Relaxed crystal structures

Y3SiTe2 (C2/m), relaxed in r2SCAN:
{"group": "C2/m", "cell": {"a": 7.419, "b": 12.839, "c": 7.51, "beta": 109.22}, "sites": [["Y", "4i", 0.2814, 0, 0.7789], ["Y", "8j", 0.247, 0.3226, 0.7745], ["Si", "4g", 0, 0.3323, 0], ["Te", "2a", 0, 0, 0], ["Te", "2d", 0, 0.5, 0.5], ["Te", "4h", 0, 0.16, 0.5]]}

Y3RuTe2 (C2/m), relaxed in r2SCAN:
{"group": "C2/m", "cell": {"a": 7.314, "b": 12.661, "c": 7.599, "beta": 108.84}, "sites": [["Y", "4i", 0.293, 0, 0.7888], ["Y", "8j", 0.2456, 0.3171, 0.7844], ["Ru", "4g", 0, 0.3328, 0], ["Te", "2a", 0, 0, 0], ["Te", "2d", 0, 0.5, 0.5], ["Te", "4h", 0, 0.1574, 0.5]]}

Y3IrTe2 (C2/m), relaxed in r2SCAN:
{"group": "C2/m", "cell": {"a": 7.331, "b": 12.696, "c": 7.629, "beta": 109.11}, "sites": [["Y", "4i", 0.2939, 0, 0.7885], ["Y", "8j", 0.2463, 0.3173, 0.7828], ["Ir", "4g", 0, 0.332, 0], ["Te", "2a", 0, 0, 0], ["Te", "2d", 0, 0.5, 0.5], ["Te", "4h", 0, 0.1568, 0.5]]}

Pr3IrTe2 (C2/m), relaxed in r2SCAN:
{"group": "C2/m", "cell": {"a": 7.595, "b": 13.132, "c": 7.961, "beta": 109.06}, "sites": [["Pr", "4i", 0.293, 0, 0.7859], ["Pr", "8j", 0.2475, 0.3174, 0.7793], ["Ir", "4g", 0, 0.332, 0], ["Te", "2a", 0, 0, 0], ["Te", "2d", 0, 0.5, 0.5], ["Te", "4h", 0, 0.1559, 0.5]]}

Y3NiTe2 (C2/m), relaxed in r2SCAN:
{"group": "C2/m", "cell": {"a": 7.209, "b": 12.512, "c": 7.648, "beta": 108.62}, "sites": [["Y", "4i", 0.2938, 0, 0.7869], ["Y", "8j", 0.2443, 0.3177, 0.7817], ["Ni", "4g", 0, 0.3311, 0], ["Te", "2a", 0, 0, 0], ["Te", "2d", 0, 0.5, 0.5], ["Te", "4h", 0, 0.156, 0.5]]}

Sm3RhTe2 (C2/m), relaxed in r2SCAN:
{"group": "C2/m", "cell": {"a": 7.426, "b": 12.837, "c": 7.784, "beta": 109.03}, "sites": [["Sm", "4i", 0.2928, 0, 0.786], ["Sm", "8j", 0.2479, 0.3174, 0.7794], ["Rh", "4g", 0, 0.3317, 0], ["Te", "2a", 0, 0, 0], ["Te", "2d", 0, 0.5, 0.5], ["Te", "4h", 0, 0.1563, 0.5]]}

Tb3IrTe2 (C2/m), relaxed in r2SCAN:
{"group": "C2/m", "cell": {"a": 7.329, "b": 12.69, "c": 7.653, "beta": 109.03}, "sites": [["Tb", "4i", 0.2944, 0, 0.7883], ["Tb", "8j", 0.246, 0.3171, 0.7825], ["Ir", "4g", 0, 0.332, 0], ["Te", "2a", 0, 0, 0], ["Te", "2d", 0, 0.5, 0.5], ["Te", "4h", 0, 0.1566, 0.5]]}

Y3GaTe2 (C2/m), relaxed in PBEsol:
{"group": "C2/m", "cell": {"a": 7.32, "b": 12.663, "c": 7.452, "beta": 109.06}, "sites": [["Y", "4i", 0.2731, 0, 0.7731], ["Y", "8j", 0.2482, 0.3264, 0.7669], ["Ga", "4g", 0, 0.3314, 0], ["Te", "2a", 0, 0, 0], ["Te", "2d", 0, 0.5, 0.5], ["Te", "4h", 0, 0.1596, 0.5]]}
